Relaxed surfaces of YMg2Si2 (P-3m1)

Miller indices refer to the conventional cell with roughly a = 4.3 Å, c = 7.0 Å. A slab's termination, or an adsorbate's site, needn't be the most stable one. Unless it was free, the lattice is the bulk crystal's, which may come from another functional.

A (0001) slab (4 Mg, 4 Si and 2 Y atoms), relaxed in r2SCAN:
10
Lattice="4.3707 0 0 -2.1853 3.7851 0 0 0 27.0789" pbc="T T F"
Mg 2.185 1.262 7.865
Si 0 2.523 8.575
Y 0 0 10.124
Si 2.185 1.262 11.709
Mg 0 2.523 12.573
Mg 2.185 1.262 14.505
Si 0 2.523 15.37
Y 0 0 16.955
Si 2.185 1.262 18.504
Mg 0 2.523 19.214

A (10-11) slab (10 Mg, 10 Si and 5 Y atoms), relaxed in r2SCAN:
25
Lattice="4.3707 0 0 2.1853 7.8248 0 0 0 30.5832" pbc="T T F"
Mg 2.185 1.472 7.85
Si 4.371 0.082 8.287
Y 4.371 5.955 8.769
Si 2.185 3.979 8.917
Mg 4.371 2.616 9.665
Mg 2.185 7.559 10.953
Si 4.371 6.172 11.667
Y 2.185 4.172 11.95
Si 4.371 2.191 12.325
Mg 2.185 0.791 13.001
Mg 4.371 5.711 14.281
Si 2.185 4.316 14.94
Y 4.371 2.332 15.292
Si 2.185 0.348 15.643
Mg 2.185 6.777 16.302
Mg 2.185 3.873 17.583
Si 4.371 2.473 18.258
Y 2.185 0.491 18.633
Si 2.185 6.317 18.916
Mg 4.371 4.929 19.63
Mg 4.371 2.048 20.918
Si 2.185 0.685 21.666
Y 2.185 6.533 21.814
Si 4.371 4.582 22.296
Mg 2.185 3.192 22.733

A (10-12) slab (12 Mg, 12 Si and 6 Y atoms), relaxed in r2SCAN:
30
Lattice="4.3707 0 0 0 10.2083 0 0 0 28.6461" pbc="T T F"
Si 2.185 2.968 7.94
Y 0 4.834 7.963
Mg 0 1.546 8.238
Si 2.185 6.707 8.167
Mg 0 8.133 8.241
Si 0 9.984 10.145
Mg 2.185 8.455 10.37
Mg 2.185 5.33 10.534
Y 2.185 1.693 10.705
Si 0 3.721 10.685
Si 2.185 7.149 12.675
Mg 0 5.661 12.847
Y 0 9.156 13.08
Mg 0 2.5 13.191
Si 2.185 0.969 13.471
Si 0 4.394 15.175
Mg 2.185 2.862 15.455
Y 2.185 6.415 15.566
Mg 2.185 9.909 15.799
Si 0 8.422 15.971
Y 0 3.669 17.941
Si 2.185 1.641 17.961
Mg 0 0.032 18.112
Mg 0 7.116 18.277
Si 2.185 5.587 18.501
Mg 2.185 3.816 20.408
Mg 2.185 7.438 20.405
Si 0 8.864 20.479
Y 2.185 0.529 20.683
Si 0 2.395 20.706

A (10-13) slab (12 Mg, 12 Si and 6 Y atoms), relaxed in r2SCAN:
30
Lattice="4.3707 0 0 2.1853 13.2606 0 0 0 26.6897" pbc="T T F"
Si 2.187 1.889 7.998
Mg 4.373 0.416 8.076
Y 4.372 3.669 8.525
Si 2.187 5.499 9.055
Mg 4.372 6.876 9.389
Mg 4.373 10.302 9.78
Si 2.187 11.723 9.805
Y 2.186 0.265 10.558
Si 4.372 2.193 11.06
Mg 2.186 3.759 11.134
Mg 2.187 6.894 11.519
Si 4.372 8.42 11.578
Y 2.186 10.328 12.438
Si 4.371 12.218 13.149
Mg 4.371 0.487 13.191
Mg 4.371 3.641 13.499
Si 2.185 5.171 13.54
Y 4.37 7.061 14.251
Si 2.184 8.968 15.111
Mg 4.369 10.495 15.17
Mg 2.184 0.369 15.555
Si 4.369 1.935 15.63
Y 2.184 3.864 16.132
Si 4.369 5.666 16.884
Mg 2.183 7.087 16.909
Mg 2.184 10.513 17.301
Si 4.369 11.89 17.635
Y 4.369 0.459 18.164
Mg 4.369 3.712 18.613
Si 2.184 2.239 18.691
